Relaxed structures from a DFT study of CH3F adsorbed on fluorinated monoclinic HfO2(-111), with 18.3 F per nm²

They can include metastable forms and reference structures, such as a clean host or a free molecule. Learned potentials proposed many of the starting structures, and made any amorphous part.

A slab (CF49H3Hf36O48), relaxed in r2SCAN+rVV10 with the first 48 atoms held:
137
Lattice="11.8704 0 0 -4.9449 11.0328 0 0 0 28" pbc="T T F"
F 9.338 1.95 5.002
F 3.736 5.632 5
F -1.868 9.308 5
F 6.496 1.331 5.55
F 0.893 5.012 5.549
F 7.156 8.689 5.55
F 2.478 2.905 5.79
F 8.741 6.584 5.793
F 3.136 10.257 5.793
F -0.059 2.375 5.91
F 6.208 6.051 5.912
F 0.603 9.726 5.913
F 7.902 3.656 6.112
F 2.297 7.333 6.113
F -3.308 11.009 6.113
F 10.588 0.273 6.436
F 4.982 3.952 6.436
F -0.624 7.63 6.437
O 4.238 0.622 6.831
Hf 9.644 2.478 6.787
O -1.368 4.301 6.831
Hf 4.039 6.155 6.787
O 4.898 7.978 6.832
Hf -1.566 9.832 6.787
Hf 6.326 0.195 7.047
Hf 0.721 3.875 7.045
Hf 6.986 7.552 7.046
Hf 3.796 2.488 7.232
Hf -1.809 6.166 7.234
Hf 4.457 9.844 7.234
F 8.348 0.873 7.5
F 2.743 4.551 7.499
F -2.862 8.229 7.502
Hf 0.484 0.349 7.714
Hf 6.749 4.027 7.713
Hf 1.143 7.705 7.713
F 1.806 2.053 7.871
O 5.873 2.157 7.941
F 8.072 5.729 7.873
O 0.267 5.835 7.941
F 2.467 9.407 7.875
O 6.533 9.512 7.942
O -0.677 2.062 8.205
O 5.588 5.74 8.205
O -0.017 9.419 8.206
O 8.494 3.226 8.455
O 2.889 6.904 8.455
O -2.716 10.583 8.455
O 3.811 2.908 9.174
O -1.791 6.595 9.166
O 4.472 10.266 9.184
O 6.612 0.209 9.505
O 0.999 3.881 9.482
O 7.258 7.561 9.481
O 0.208 0.251 9.82
O 6.481 3.923 9.817
O 0.872 7.608 9.816
Hf 5.489 1.982 10.111
Hf -0.097 5.648 10.087
Hf 6.161 9.331 10.111
O 4.207 0.422 10.268
Hf -0.289 2.315 10.295
O -1.402 4.1 10.251
Hf 5.969 5.987 10.284
O 4.872 7.774 10.282
Hf 0.375 9.677 10.306
O 9.628 1.683 10.539
Hf 8.537 3.473 10.497
O 4.019 5.364 10.506
Hf 2.921 7.144 10.508
O -1.568 9.04 10.547
Hf -2.679 10.824 10.515
Hf 8.363 0.11 10.739
Hf 2.757 3.805 10.73
Hf -2.861 7.486 10.706
O 1.765 1.848 10.979
O 8.022 5.53 10.978
O 2.425 9.201 10.996
O 1.634 5.578 11.339
O -3.958 9.258 11.332
O 7.246 1.901 11.369
O -1.182 6.526 11.628
O 4.455 2.889 11.656
O 5.089 10.199 11.687
O -0.25 2.609 12.332
O 5.976 6.168 12.344
O 0.434 9.984 12.358
O 2.625 0.041 12.615
O 8.874 3.718 12.598
O 3.283 7.365 12.588
O -3.239 7.286 12.838
F 0.159 0.072 12.929
O 2.354 3.626 12.862
F 0.793 7.435 12.916
O 3.044 10.947 12.909
Hf 1.474 1.769 13.065
Hf 7.738 5.437 13.072
Hf 2.146 9.095 13.089
F 6.423 3.689 13.171
F -0.126 4.915 13.316
F 6.205 8.522 13.3
F 5.471 1.327 13.422
Hf 7.622 1.905 13.606
Hf -1.186 6.962 13.566
Hf 4.377 3.306 13.666
Hf 1.902 5.619 13.726
Hf -3.639 9.255 13.738
Hf 5.15 10.628 13.661
O 9.668 1.496 13.805
O -1.541 8.85 13.881
Hf -1.403 3.333 14.046
O 3.954 5.21 13.956
Hf 4.854 6.985 14.013
Hf -0.735 10.698 14.058
F 3.964 9.074 14.3
F 3.177 1.795 14.384
F -2.368 5.478 14.367
F 0.31 2.107 14.68
F 6.624 5.882 14.687
F 1.036 9.528 14.707
F 8.383 3.321 14.908
F 2.617 7.146 14.874
F -2.811 10.68 14.944
F 0.127 6.571 15.014
F 6.623 10.11 14.974
F 7.177 1.008 15.211
F 1.733 4.47 15.227
F 8.182 8.06 15.223
F 5.298 3.13 15.333
F -1.072 3.818 15.839
F 5.101 7.454 15.841
F 4.509 0.119 15.864
F 4.486 11.014 15.858
H 2.837 10.2 16.73
C 3.9 10.259 16.942
H 4.391 9.291 16.951
H 4.104 10.844 17.832

A slab (CF49H3Hf36O48), relaxed in r2SCAN+rVV10 with the first 48 atoms held:
137
Lattice="11.8704 0 0 -4.9449 11.0328 0 0 0 28" pbc="T T F"
F 9.338 1.95 5.002
F 3.736 5.632 5
F -1.868 9.308 5
F 6.496 1.331 5.55
F 0.893 5.012 5.549
F 7.156 8.689 5.55
F 2.478 2.905 5.79
F 8.741 6.584 5.793
F 3.136 10.257 5.793
F -0.059 2.375 5.91
F 6.208 6.051 5.912
F 0.603 9.726 5.913
F 7.902 3.656 6.112
F 2.297 7.333 6.113
F -3.308 11.009 6.113
F 10.588 0.273 6.436
F 4.982 3.952 6.436
F -0.624 7.63 6.437
O 4.238 0.622 6.831
Hf 9.644 2.478 6.787
O -1.368 4.301 6.831
Hf 4.039 6.155 6.787
O 4.898 7.978 6.832
Hf -1.566 9.832 6.787
Hf 6.326 0.195 7.047
Hf 0.721 3.875 7.045
Hf 6.986 7.552 7.046
Hf 3.796 2.488 7.232
Hf -1.809 6.166 7.234
Hf 4.457 9.844 7.234
F 8.348 0.873 7.5
F 2.743 4.551 7.499
F -2.862 8.229 7.502
Hf 0.484 0.349 7.714
Hf 6.749 4.027 7.713
Hf 1.143 7.705 7.713
F 1.806 2.053 7.871
O 5.873 2.157 7.941
F 8.072 5.729 7.873
O 0.267 5.835 7.941
F 2.467 9.407 7.875
O 6.533 9.512 7.942
O -0.677 2.062 8.205
O 5.588 5.74 8.205
O -0.017 9.419 8.206
O 8.494 3.226 8.455
O 2.889 6.904 8.455
O -2.716 10.583 8.455
O 3.811 2.91 9.182
O -1.794 6.586 9.175
O 4.475 10.273 9.166
O 6.597 0.206 9.48
O 1.007 3.887 9.504
O 7.264 7.558 9.483
O 0.212 0.253 9.817
O 6.473 3.929 9.819
O 0.876 7.601 9.817
Hf 5.5 1.976 10.11
Hf -0.116 5.66 10.112
Hf 6.168 9.326 10.087
O 4.213 0.418 10.283
Hf -0.285 2.322 10.306
O -1.399 4.099 10.267
Hf 5.977 5.993 10.294
O 4.864 7.777 10.251
Hf 0.364 9.665 10.285
O 9.642 1.685 10.548
Hf 8.531 3.469 10.515
O 4.023 5.36 10.538
Hf 2.932 7.151 10.496
O -1.586 9.041 10.507
Hf -2.684 10.821 10.508
Hf 8.35 0.13 10.705
Hf 2.758 3.788 10.738
Hf -2.849 7.483 10.731
O 1.764 1.846 10.995
O 8.031 5.526 10.979
O 2.417 9.208 10.977
O 7.252 1.902 11.332
O -3.971 9.256 11.34
O 1.641 5.578 11.369
O 5.083 10.203 11.628
O 4.429 2.844 11.686
O -1.15 6.566 11.657
O 6.015 6.286 12.332
O 0.371 9.845 12.344
O -0.226 2.629 12.357
O 2.623 0.011 12.588
O 8.89 3.718 12.615
O 3.269 7.396 12.598
O 3.026 10.963 12.838
F 0.133 0.08 12.916
O 2.384 3.591 12.908
F 6.424 3.749 12.93
O -3.252 7.303 12.863
Hf 1.485 1.741 13.089
Hf 7.74 5.446 13.065
Hf 2.132 9.115 13.072
F 0.818 7.366 13.174
F 5.544 1.167 13.3
F 6.139 8.592 13.316
F -0.134 5.004 13.424
Hf 2.017 5.582 13.606
Hf 5.079 10.639 13.566
Hf 7.571 1.899 13.738
Hf 4.49 3.272 13.659
Hf -1.229 6.984 13.668
Hf -3.704 9.296 13.727
O 4.062 5.173 13.803
O 9.668 1.494 13.881
Hf 4.862 7.01 14.046
O -1.651 8.887 13.956
Hf -0.752 10.662 14.014
Hf -1.396 3.342 14.057
F 3.303 1.72 14.301
F -2.429 5.472 14.384
F 3.897 9.155 14.367
F 0.375 2.172 14.707
F 6.575 5.784 14.68
F 1.019 9.56 14.687
F 8.398 3.325 14.943
F 2.779 6.997 14.908
F -2.987 10.822 14.876
F 5.962 2.753 14.974
F 6.393 10.248 15.014
F 7.522 0.704 15.223
F 1.574 4.683 15.211
F 7.998 8.147 15.228
F -0.309 6.807 15.335
F 4.439 0.098 15.841
F 5.195 7.496 15.838
F 3.827 3.666 15.856
F -1.097 3.795 15.865
H 2.203 2.827 16.749
C 3.267 2.905 16.949
H 3.774 1.946 16.956
H 3.47 3.497 17.835

A slab (CF49H3Hf36O48), relaxed in r2SCAN+rVV10 with the first 48 atoms held:
137
Lattice="11.8704 0 0 -4.9449 11.0328 0 0 0 28" pbc="T T F"
F 9.338 1.95 5.002
F 3.736 5.632 5
F -1.868 9.308 5
F 6.496 1.331 5.55
F 0.893 5.012 5.549
F 7.156 8.689 5.55
F 2.478 2.905 5.79
F 8.741 6.584 5.793
F 3.136 10.257 5.793
F -0.059 2.375 5.91
F 6.208 6.051 5.912
F 0.603 9.726 5.913
F 7.902 3.656 6.112
F 2.297 7.333 6.113
F -3.308 11.009 6.113
F 10.588 0.273 6.436
F 4.982 3.952 6.436
F -0.624 7.63 6.437
O 4.238 0.622 6.831
Hf 9.644 2.478 6.787
O -1.368 4.301 6.831
Hf 4.039 6.155 6.787
O 4.898 7.978 6.832
Hf -1.566 9.832 6.787
Hf 6.326 0.195 7.047
Hf 0.721 3.875 7.045
Hf 6.986 7.552 7.046
Hf 3.796 2.488 7.232
Hf -1.809 6.166 7.234
Hf 4.457 9.844 7.234
F 8.348 0.873 7.5
F 2.743 4.551 7.499
F -2.862 8.229 7.502
Hf 0.484 0.349 7.714
Hf 6.749 4.027 7.713
Hf 1.143 7.705 7.713
F 1.806 2.053 7.871
O 5.873 2.157 7.941
F 8.072 5.729 7.873
O 0.267 5.835 7.941
F 2.467 9.407 7.875
O 6.533 9.512 7.942
O -0.677 2.062 8.205
O 5.588 5.74 8.205
O -0.017 9.419 8.206
O 8.494 3.226 8.455
O 2.889 6.904 8.455
O -2.716 10.583 8.455
O 3.811 2.911 9.182
O -1.793 6.588 9.173
O 4.474 10.274 9.167
O 6.598 0.205 9.483
O 1.006 3.886 9.502
O 7.263 7.557 9.48
O 0.212 0.255 9.818
O 6.474 3.929 9.819
O 0.876 7.602 9.817
Hf 5.501 1.977 10.11
Hf -0.116 5.659 10.11
Hf 6.168 9.326 10.085
O 4.213 0.419 10.284
Hf -0.284 2.322 10.307
O -1.4 4.099 10.262
Hf 5.976 5.993 10.293
O 4.864 7.777 10.251
Hf 0.366 9.666 10.29
Hf 8.532 3.469 10.514
O 4.024 5.36 10.542
Hf 2.931 7.151 10.494
O -1.583 9.042 10.513
Hf -2.684 10.823 10.51
O 9.643 1.685 10.551
Hf 8.35 0.129 10.709
Hf 2.757 3.788 10.738
Hf -2.849 7.485 10.727
O 1.768 1.847 10.999
O 8.03 5.528 10.978
O 2.42 9.204 10.984
O 7.253 1.902 11.333
O -3.973 9.256 11.334
O 1.641 5.579 11.364
O 5.084 10.202 11.627
O 4.431 2.847 11.685
O -1.154 6.56 11.654
O 6.013 6.285 12.335
O 0.382 9.863 12.348
O -0.22 2.641 12.354
O 8.892 3.72 12.616
O 3.276 7.384 12.597
O -2.334 11.031 12.588
O 3.029 10.964 12.845
F 0.131 0.088 12.911
O 2.391 3.603 12.91
F 6.424 3.761 12.913
O -3.248 7.31 12.857
Hf 1.488 1.744 13.094
Hf 7.747 5.451 13.061
F 0.816 7.374 13.14
Hf 2.135 9.114 13.08
F 5.556 1.187 13.32
F 6.149 8.597 13.315
F -0.121 5.009 13.428
Hf 2.014 5.591 13.606
Hf 5.084 10.647 13.565
Hf 7.58 1.913 13.735
Hf 4.493 3.276 13.66
Hf -1.224 6.992 13.66
Hf -3.694 9.307 13.719
O 9.672 1.502 13.878
O 4.065 5.177 13.868
Hf 4.866 7.019 14.028
O -1.644 8.892 13.959
Hf -0.747 10.672 14.024
Hf -1.387 3.348 14.062
F 3.312 1.709 14.262
F -2.421 5.481 14.379
F 3.914 9.151 14.364
F 0.367 2.178 14.701
F 6.592 5.795 14.681
F 1.023 9.56 14.692
F 8.414 3.335 14.947
F 2.741 7.039 14.894
F -2.989 10.831 14.872
F 5.983 2.812 14.973
F 6.39 10.255 15.014
F 7.52 0.728 15.226
F 1.604 4.706 15.225
F 7.998 8.157 15.221
F -0.281 6.814 15.316
F 4.447 0.114 15.838
F 3.757 3.43 15.874
F -1.086 3.823 15.861
F 5.155 7.44 15.851
H 5.175 4.644 16.708
H 3.464 5.228 16.784
C 4.135 4.381 16.884
H 4.003 3.864 17.829

A slab (CF49H3Hf36O48), relaxed in r2SCAN+rVV10 with the first 48 atoms held:
137
Lattice="11.8704 0 0 -4.9449 11.0328 0 0 0 28" pbc="T T F"
F 9.338 1.95 5.002
F 3.736 5.632 5
F -1.868 9.308 5
F 6.496 1.331 5.55
F 0.893 5.012 5.549
F 7.156 8.689 5.55
F 2.478 2.905 5.79
F 8.741 6.584 5.793
F 3.136 10.257 5.793
F -0.059 2.375 5.91
F 6.208 6.051 5.912
F 0.603 9.726 5.913
F 7.902 3.656 6.112
F 2.297 7.333 6.113
F -3.308 11.009 6.113
F 10.588 0.273 6.436
F 4.982 3.952 6.436
F -0.624 7.63 6.437
O 4.238 0.622 6.831
Hf 9.644 2.478 6.787
O -1.368 4.301 6.831
Hf 4.039 6.155 6.787
O 4.898 7.978 6.832
Hf -1.566 9.832 6.787
Hf 6.326 0.195 7.047
Hf 0.721 3.875 7.045
Hf 6.986 7.552 7.046
Hf 3.796 2.488 7.232
Hf -1.809 6.166 7.234
Hf 4.457 9.844 7.234
F 8.348 0.873 7.5
F 2.743 4.551 7.499
F -2.862 8.229 7.502
Hf 0.484 0.349 7.714
Hf 6.749 4.027 7.713
Hf 1.143 7.705 7.713
F 1.806 2.053 7.871
O 5.873 2.157 7.941
F 8.072 5.729 7.873
O 0.267 5.835 7.941
F 2.467 9.407 7.875
O 6.533 9.512 7.942
O -0.677 2.062 8.205
O 5.588 5.74 8.205
O -0.017 9.419 8.206
O 8.494 3.226 8.455
O 2.889 6.904 8.455
O -2.716 10.583 8.455
O 3.812 2.91 9.172
O -1.792 6.596 9.166
O 4.472 10.267 9.184
O 6.612 0.208 9.504
O 0.998 3.88 9.479
O 7.259 7.56 9.484
O 0.209 0.251 9.819
O 6.481 3.925 9.817
O 0.872 7.611 9.817
Hf 5.489 1.981 10.11
Hf -0.097 5.649 10.085
Hf 6.161 9.332 10.111
O 4.206 0.422 10.263
Hf -0.289 2.315 10.293
O -1.401 4.099 10.25
Hf 5.971 5.989 10.289
O 4.873 7.774 10.283
Hf 0.376 9.677 10.308
O 9.629 1.683 10.543
Hf 8.536 3.473 10.495
O 4.023 5.364 10.512
Hf 2.921 7.146 10.509
Hf -2.678 10.824 10.514
O -1.567 9.04 10.551
Hf 8.362 0.11 10.739
Hf 2.757 3.807 10.726
Hf -2.861 7.484 10.709
O 1.765 1.851 10.977
O 8.025 5.526 10.984
O 2.428 9.203 11
O 1.632 5.579 11.333
O -3.957 9.258 11.334
O 7.246 1.901 11.364
O -1.181 6.524 11.627
O 4.451 2.883 11.654
O 5.091 10.201 11.686
O -0.253 2.608 12.335
O 5.987 6.184 12.347
O 0.441 9.996 12.355
O 2.626 0.043 12.616
O 8.881 3.707 12.597
O 3.272 7.353 12.587
O -3.236 7.287 12.845
F 0.159 0.084 12.913
O 2.357 3.633 12.857
F 0.791 7.443 12.911
O 3.051 10.958 12.911
Hf 1.482 1.774 13.061
F 6.421 3.697 13.14
Hf 7.741 5.437 13.08
Hf 2.148 9.098 13.095
F -0.116 4.92 13.315
F 6.217 8.542 13.32
F 5.484 1.332 13.428
Hf 7.62 1.914 13.605
Hf -1.182 6.969 13.564
Hf 4.382 3.315 13.66
Hf 1.911 5.63 13.718
Hf -3.63 9.269 13.736
Hf 5.154 10.631 13.661
O 9.67 1.5 13.867
O -1.538 8.857 13.878
Hf -1.399 3.341 14.029
O 3.96 5.215 13.96
Hf 4.858 6.995 14.023
Hf -0.726 10.704 14.063
F 3.973 9.064 14.264
F 3.184 1.805 14.379
F -2.351 5.473 14.365
F 0.327 2.119 14.681
F 6.628 5.883 14.692
F 1.027 9.534 14.702
F 8.346 3.361 14.894
F 2.613 7.157 14.87
F -2.796 10.69 14.947
F 0.123 6.578 15.014
F 6.644 10.167 14.974
F 7.209 1.029 15.225
F 1.732 4.481 15.221
F 8.181 8.083 15.226
F 5.324 3.137 15.316
F 5.105 7.467 15.838
F 4.519 0.147 15.861
F -1.112 3.761 15.852
F 4.419 10.788 15.875
H 10.783 0.967 16.709
H 9.073 1.558 16.773
C 9.741 0.709 16.882
H 9.603 0.198 17.829

A slab (CF49H3Hf36O48), relaxed in r2SCAN+rVV10 with the first 48 atoms held:
137
Lattice="11.8704 0 0 -4.9449 11.0328 0 0 0 28" pbc="T T F"
F 9.338 1.95 5.002
F 3.736 5.632 5
F -1.868 9.308 5
F 6.496 1.331 5.55
F 0.893 5.012 5.549
F 7.156 8.689 5.55
F 2.478 2.905 5.79
F 8.741 6.584 5.793
F 3.136 10.257 5.793
F -0.059 2.375 5.91
F 6.208 6.051 5.912
F 0.603 9.726 5.913
F 7.902 3.656 6.112
F 2.297 7.333 6.113
F -3.308 11.009 6.113
F 10.588 0.273 6.436
F 4.982 3.952 6.436
F -0.624 7.63 6.437
O 4.238 0.622 6.831
Hf 9.644 2.478 6.787
O -1.368 4.301 6.831
Hf 4.039 6.155 6.787
O 4.898 7.978 6.832
Hf -1.566 9.832 6.787
Hf 6.326 0.195 7.047
Hf 0.721 3.875 7.045
Hf 6.986 7.552 7.046
Hf 3.796 2.488 7.232
Hf -1.809 6.166 7.234
Hf 4.457 9.844 7.234
F 8.348 0.873 7.5
F 2.743 4.551 7.499
F -2.862 8.229 7.502
Hf 0.484 0.349 7.714
Hf 6.749 4.027 7.713
Hf 1.143 7.705 7.713
F 1.806 2.053 7.871
O 5.873 2.157 7.941
F 8.072 5.729 7.873
O 0.267 5.835 7.941
F 2.467 9.407 7.875
O 6.533 9.512 7.942
O -0.677 2.062 8.205
O 5.588 5.74 8.205
O -0.017 9.419 8.206
O 8.494 3.226 8.455
O 2.889 6.904 8.455
O -2.716 10.583 8.455
O 3.809 2.912 9.173
O -1.794 6.59 9.171
O 4.471 10.272 9.171
O 6.6 0.202 9.48
O 0.999 3.878 9.483
O 7.26 7.555 9.476
O 0.212 0.253 9.817
O 6.477 3.93 9.815
O 0.872 7.605 9.816
Hf 5.504 1.973 10.089
Hf -0.101 5.649 10.091
Hf 6.162 9.327 10.088
O 4.211 0.42 10.277
Hf -0.29 2.311 10.3
O -1.393 4.096 10.266
Hf 5.973 5.988 10.297
O 4.87 7.774 10.266
Hf 0.367 9.666 10.299
O 9.635 1.685 10.54
Hf 8.531 3.471 10.513
O 4.025 5.36 10.537
Hf 2.925 7.147 10.512
O -1.581 9.038 10.532
Hf -2.682 10.824 10.513
Hf 8.343 0.132 10.716
Hf 2.739 3.805 10.723
Hf -2.868 7.485 10.713
O 1.766 1.849 11
O 8.025 5.531 10.988
O 2.421 9.207 10.987
O 7.248 1.906 11.329
O 1.64 5.577 11.337
O -3.972 9.255 11.328
O 4.437 2.868 11.642
O -1.174 6.543 11.637
O 5.088 10.215 11.637
O -0.254 2.561 12.355
O 6.003 6.233 12.354
O 0.396 9.9 12.352
O 2.63 0.017 12.604
O 8.923 3.735 12.604
O 3.313 7.401 12.603
F 0.159 0.057 12.936
O 2.371 3.617 12.874
F 6.442 3.732 12.941
O -3.237 7.304 12.856
F 0.832 7.404 12.94
O 3.027 10.976 12.859
Hf 1.494 1.748 13.098
Hf 7.759 5.441 13.087
Hf 2.152 9.11 13.085
F 5.521 1.208 13.307
F -0.11 4.905 13.32
F 6.158 8.58 13.322
Hf 4.454 3.292 13.578
Hf -1.164 6.973 13.575
Hf 5.099 10.643 13.574
Hf -3.684 9.271 13.748
Hf 7.523 1.9 13.77
Hf 1.918 5.585 13.754
O 9.611 1.484 13.96
Hf -1.409 3.309 14.028
O 4.003 5.158 13.976
Hf 4.857 6.984 14.037
O -1.603 8.84 13.977
Hf -0.746 10.663 14.036
F 3.299 1.781 14.314
F -2.354 5.512 14.379
F 3.913 9.18 14.376
F 0.331 2.131 14.693
F 6.606 5.809 14.693
F 1.007 9.486 14.69
F 8.316 3.396 14.905
F 2.701 7.078 14.9
F -2.918 10.769 14.9
F 5.784 2.854 15.012
F 0.148 6.568 15.023
F 6.415 10.241 15.022
F 8.014 8.133 15.249
F 7.377 0.755 15.265
F 1.719 4.471 15.261
F 4.508 0.118 15.828
F -1.106 3.824 15.824
F 5.162 7.5 15.825
F 2.472 2.185 16.736
H 0.841 3.213 17.354
H 0.75 1.43 17.478
C 1.387 2.306 17.606
H 1.772 2.35 18.625
